Relaxed structures from a DFT study of the ligand transfer F* + AlCl3 → Cl* + AlFCl2, which hands Cl to a top Al atom (originally bonded to 5 F) on α-AlF3(01-12) at its fivefold site

They can include metastable forms and reference structures, such as a clean host or a free molecule. Learned potentials proposed many of the starting structures, and made any amorphous part.

A slab (Al49Cl3F144), relaxed in r2SCAN+rVV10 with the first 56 atoms held:
196
Lattice="13.872 0 0 0.5614 13.8607 0 0 0 27.5" pbc="T T F"
F 6.68 0.451 6
F 13.616 0.451 6.001
F 3.353 3.916 6
F 10.285 3.914 6.001
F 6.958 7.379 6.001
F 13.898 7.383 6
F 3.633 10.847 6
F 10.57 10.849 6
F 1.965 0.369 7.363
F 8.901 0.369 7.363
F 3.991 1.794 7.396
F 10.927 1.794 7.397
F 5.574 3.834 7.363
F 12.509 3.834 7.362
F 0.663 5.26 7.395
F 7.6 5.259 7.396
F 2.246 7.3 7.363
F 9.181 7.299 7.362
F 4.272 8.725 7.396
F 11.207 8.725 7.395
F 5.854 10.765 7.363
F 12.791 10.765 7.363
F 0.944 12.19 7.396
F 7.88 12.19 7.396
Al 0.153 0.141 7.579
Al 7.089 0.141 7.579
Al 3.762 3.606 7.579
Al 10.697 3.606 7.58
Al 0.434 7.072 7.579
Al 7.37 7.071 7.579
Al 4.042 10.536 7.579
Al 10.978 10.537 7.579
Al 3.605 0.18 7.966
Al 10.541 0.18 7.967
Al 0.277 3.646 7.966
Al 7.214 3.645 7.967
Al 3.886 7.111 7.966
Al 10.822 7.111 7.965
Al 0.559 10.576 7.966
Al 7.494 10.576 7.966
F 6.93 1.913 8.076
F 13.866 1.913 8.076
F 2.002 3.298 8.083
F 8.938 3.297 8.086
F 3.603 5.378 8.076
F 10.539 5.378 8.075
F 5.611 6.763 8.085
F 12.546 6.763 8.082
F 7.211 8.843 8.075
F 14.147 8.843 8.077
F 2.283 10.227 8.084
F 9.219 10.228 8.083
F 3.883 12.308 8.076
F 10.819 12.308 8.077
F 5.891 13.693 8.084
F 12.827 13.693 8.084
F 4.115 3.342 9.417
F 11.05 3.351 9.446
F 0.818 6.799 9.416
F 4.418 10.274 9.425
F 11.355 10.274 9.421
F 1.094 13.734 9.427
F 8.024 13.731 9.425
F 7.733 6.825 9.458
F 3.296 0.605 9.617
F 10.236 0.583 9.622
F 6.929 4.089 9.604
F 13.872 4.068 9.618
F 3.585 7.54 9.616
F 10.493 7.527 9.605
F 7.185 10.985 9.621
F 14.114 11 9.615
F 12.675 7.529 10.834
F 5.459 0.604 10.896
F 12.399 0.585 10.889
F 0.704 2.008 10.894
F 7.612 2.008 10.861
F 2.139 4.081 10.936
F 4.27 5.485 10.88
F 11.221 5.472 10.914
F 5.741 7.538 10.934
F 0.946 8.943 10.88
F 7.884 8.943 10.937
F 2.405 10.996 10.874
F 9.343 11.001 10.888
F 4.556 12.414 10.883
F 11.495 12.398 10.91
F 9.071 4.05 10.999
Al 0.278 0.273 11.147
Al 7.213 0.274 11.146
Al 3.88 3.742 11.139
Al 0.547 7.201 11.13
Al 4.157 10.676 11.143
Al 11.092 10.664 11.139
Al 10.841 3.721 11.195
Al 7.491 7.203 11.214
Al 7.333 3.737 11.32
Al 10.961 7.209 11.317
Al 0.694 10.671 11.348
Al 3.743 0.282 11.353
Al 10.684 0.266 11.366
Al 0.425 3.737 11.366
Al 4.02 7.217 11.352
Al 7.627 10.675 11.364
F 5.583 3.388 11.522
F 3.478 2.044 11.62
F 10.432 2.013 11.622
F 12.571 3.364 11.568
F 7.084 5.489 11.614
F 14.026 5.505 11.615
F 2.261 6.886 11.601
F 9.225 6.866 11.622
F 3.76 8.981 11.614
F 10.699 8.971 11.58
F 12.812 10.339 11.609
F 5.869 10.359 11.619
F 7.374 12.443 11.615
F 14.32 12.433 11.621
F 2.555 13.804 11.618
F 9.487 13.803 11.618
F 6.922 0.748 12.895
F 13.84 0.738 12.887
F 10.701 4.105 12.929
F 3.704 4.203 12.907
F 14.101 7.661 12.87
F 3.835 11.148 12.88
F 10.785 11.067 12.899
F 11.425 7.067 13.026
F 7.237 7.616 12.967
F 4.134 0.003 13.073
F 7.483 3.389 13.051
F 0.792 3.486 13.098
F 4.377 6.947 13.067
F 1.085 10.389 13.068
F 8.015 10.432 13.081
F 11.63 13.843 13.089
F 7.818 5.524 14.265
F 2.121 0.639 14.425
F 9.065 0.637 14.443
F 4.308 2.15 14.365
F 2.378 7.596 14.394
F 9.373 7.67 14.364
F 4.527 9.093 14.424
F 12.928 11.014 14.374
F 5.984 11.061 14.413
F 1.227 12.531 14.406
F 8.158 12.544 14.43
Al 0.377 0.41 14.535
Al 7.326 0.415 14.547
F 11.3 2.09 14.466
F 12.691 4.152 14.532
F 0.951 5.613 14.453
Al 0.647 7.34 14.517
Al 4.246 10.827 14.531
Al 3.99 3.873 14.58
Al 11.186 10.822 14.559
F 9.236 3.392 14.713
Al 10.959 3.822 14.7
Al 7.62 7.298 14.699
F 11.484 9.073 14.689
Al 7.533 3.822 14.819
F 10.6 5.589 14.807
Al 11.081 7.305 14.814
Al 3.891 0.408 14.9
Al 10.841 0.391 14.939
F 5.74 4.081 14.877
Al 4.141 7.341 14.898
Al 0.819 10.789 14.897
Al 7.741 10.79 14.917
Al 0.564 3.858 14.959
F 12.639 0.049 15.128
F 5.69 0.101 15.098
F 2.368 3.511 15.095
F 3.796 5.534 15.105
F 5.903 6.993 15.058
F 12.866 6.995 15.078
F 0.493 8.981 15.129
F 7.42 9.019 15.116
F 2.616 10.497 15.109
F 9.553 10.499 15.116
F 4.123 12.475 15.147
F 0.244 2.053 15.152
F 7.193 2.063 15.225
F 11.078 12.451 15.157
F 8.095 6.776 16.365
F 10.521 0.761 16.527
F 3.623 0.883 16.471
F 7.86 4.359 16.499
F 3.826 7.733 16.484
F 0.483 11.2 16.473
F 7.455 11.228 16.497
F 0.381 4.27 16.557
Cl 10.746 3.975 17.034
Cl 10.729 7.323 17.054
Al 9.068 5.55 17.266
Cl 8.57 5.624 19.274

A slab (Al49Cl3F144), relaxed in r2SCAN+rVV10 with the first 56 atoms held:
196
Lattice="13.872 0 0 0.5614 13.8607 0 0 0 27.5" pbc="T T F"
F 6.68 0.451 6
F 13.616 0.451 6.001
F 3.353 3.916 6
F 10.285 3.914 6.001
F 6.958 7.379 6.001
F 13.898 7.383 6
F 3.633 10.847 6
F 10.57 10.849 6
F 1.965 0.369 7.363
F 8.901 0.369 7.363
F 3.991 1.794 7.396
F 10.927 1.794 7.397
F 5.574 3.834 7.363
F 12.509 3.834 7.362
F 0.663 5.26 7.395
F 7.6 5.259 7.396
F 2.246 7.3 7.363
F 9.181 7.299 7.362
F 4.272 8.725 7.396
F 11.207 8.725 7.395
F 5.854 10.765 7.363
F 12.791 10.765 7.363
F 0.944 12.19 7.396
F 7.88 12.19 7.396
Al 0.153 0.141 7.579
Al 7.089 0.141 7.579
Al 3.762 3.606 7.579
Al 10.697 3.606 7.58
Al 0.434 7.072 7.579
Al 7.37 7.071 7.579
Al 4.042 10.536 7.579
Al 10.978 10.537 7.579
Al 3.605 0.18 7.966
Al 10.541 0.18 7.967
Al 0.277 3.646 7.966
Al 7.214 3.645 7.967
Al 3.886 7.111 7.966
Al 10.822 7.111 7.965
Al 0.559 10.576 7.966
Al 7.494 10.576 7.966
F 6.93 1.913 8.076
F 13.866 1.913 8.076
F 2.002 3.298 8.083
F 8.938 3.297 8.086
F 3.603 5.378 8.076
F 10.539 5.378 8.075
F 5.611 6.763 8.085
F 12.546 6.763 8.082
F 7.211 8.843 8.075
F 14.147 8.843 8.077
F 2.283 10.227 8.084
F 9.219 10.228 8.083
F 3.883 12.308 8.076
F 10.819 12.308 8.077
F 5.891 13.693 8.084
F 12.827 13.693 8.084
F 4.144 3.341 9.422
F 0.785 6.813 9.45
F 7.73 6.816 9.428
F 4.421 10.271 9.424
F 11.351 10.288 9.415
F 1.088 13.728 9.42
F 8.02 13.737 9.426
F 11.062 3.37 9.457
F 3.286 0.602 9.616
F 10.228 0.569 9.622
F 6.912 4.075 9.617
F 13.834 4.079 9.606
F 3.618 7.534 9.622
F 10.547 7.495 9.616
F 7.179 10.998 9.614
F 14.105 11 9.609
F 0.674 2.001 10.849
F 5.444 0.605 10.886
F 12.383 0.578 10.89
F 7.598 2.017 10.879
F 2.138 4.062 10.855
F 9.072 4.066 10.932
F 4.312 5.478 10.897
F 0.949 8.939 10.883
F 7.886 8.954 10.9
F 2.404 10.994 10.853
F 9.335 11.029 10.897
F 4.546 12.415 10.894
F 11.484 12.391 10.937
F 11.233 5.477 11.028
F 12.678 7.517 11.014
F 5.76 7.557 10.95
Al 0.263 0.271 11.137
Al 7.198 0.282 11.142
Al 3.884 3.745 11.14
Al 4.148 10.671 11.14
Al 11.085 10.664 11.14
Al 10.823 3.717 11.213
Al 0.583 7.195 11.198
Al 7.5 7.208 11.158
Al 0.424 3.73 11.317
Al 0.689 10.669 11.332
Al 3.731 0.284 11.355
Al 10.668 0.259 11.369
Al 7.348 3.75 11.351
Al 4.045 7.208 11.371
Al 10.942 7.22 11.356
Al 7.62 10.687 11.351
F 10.649 8.983 11.51
F 3.482 2.048 11.615
F 10.42 2.002 11.606
F 5.59 3.413 11.607
F 12.562 3.377 11.598
F 7.083 5.514 11.622
F 14.057 5.478 11.633
F 2.314 6.841 11.581
F 9.202 6.847 11.552
F 3.765 8.972 11.623
F 12.805 10.33 11.596
F 5.866 10.355 11.61
F 7.355 12.448 11.612
F 14.308 12.437 11.603
F 2.538 13.818 11.619
F 9.47 13.804 11.619
F 6.888 0.745 12.882
F 13.822 0.757 12.881
F 3.55 4.206 12.889
F 0.437 7.636 12.925
F 7.356 7.668 12.939
F 10.778 10.969 12.93
F 3.829 11.134 12.876
F 0.863 3.396 13.025
F 10.562 4.034 12.954
F 1.102 10.445 13.036
F 4.101 0.024 13.083
F 7.687 3.462 13.064
F 4.451 6.944 13.094
F 11.077 7.242 13.131
F 7.995 10.429 13.071
F 11.604 13.808 13.092
F 12.703 4.101 14.325
F 1.016 5.543 14.34
F 12.891 10.982 14.335
F 9.03 0.622 14.443
F 2.084 0.653 14.447
F 11.235 2.052 14.411
F 4.222 2.159 14.437
F 5.705 4.11 14.422
F 7.918 5.618 14.372
F 2.47 7.594 14.446
F 4.567 9.092 14.447
F 5.969 11.078 14.401
F 1.194 12.548 14.39
F 8.123 12.551 14.43
Al 0.346 0.422 14.531
Al 7.284 0.429 14.536
Al 3.964 3.896 14.54
Al 4.23 10.819 14.529
Al 7.622 7.333 14.622
Al 11.175 10.769 14.605
Al 10.939 3.777 14.705
F 12.866 6.885 14.685
Al 0.741 7.314 14.678
Al 0.558 3.855 14.774
F 10.658 5.532 14.822
Al 3.856 0.402 14.926
Al 10.8 0.365 14.933
Al 7.482 3.864 14.889
Al 4.191 7.339 14.946
Al 0.798 10.795 14.858
Al 7.714 10.816 14.903
F 9.222 3.462 15.023
Al 11.145 7.214 14.96
F 0.452 9.039 14.981
F 11.442 9.025 15.005
F 5.65 0.093 15.099
F 12.617 0.075 15.135
F 7.125 2.065 15.145
F 5.99 6.992 15.128
F 9.347 7.558 15.096
F 7.407 9.017 15.095
F 2.602 10.488 15.096
F 9.511 10.489 15.1
F 4.092 12.466 15.137
F 0.229 2.098 15.15
F 2.318 3.571 15.156
F 3.847 5.53 15.16
F 11.066 12.417 15.169
F 14.003 4.401 16.427
F 14.32 11.21 16.432
F 10.493 0.749 16.52
F 3.568 0.822 16.509
F 7.213 4.345 16.46
F 3.966 7.753 16.539
F 7.427 11.197 16.496
F 11.618 6.799 16.69
Cl 11.345 3.822 16.966
Cl 0.735 7.044 16.958
Al 12.858 5.554 17.318
Cl 12.901 5.513 19.396
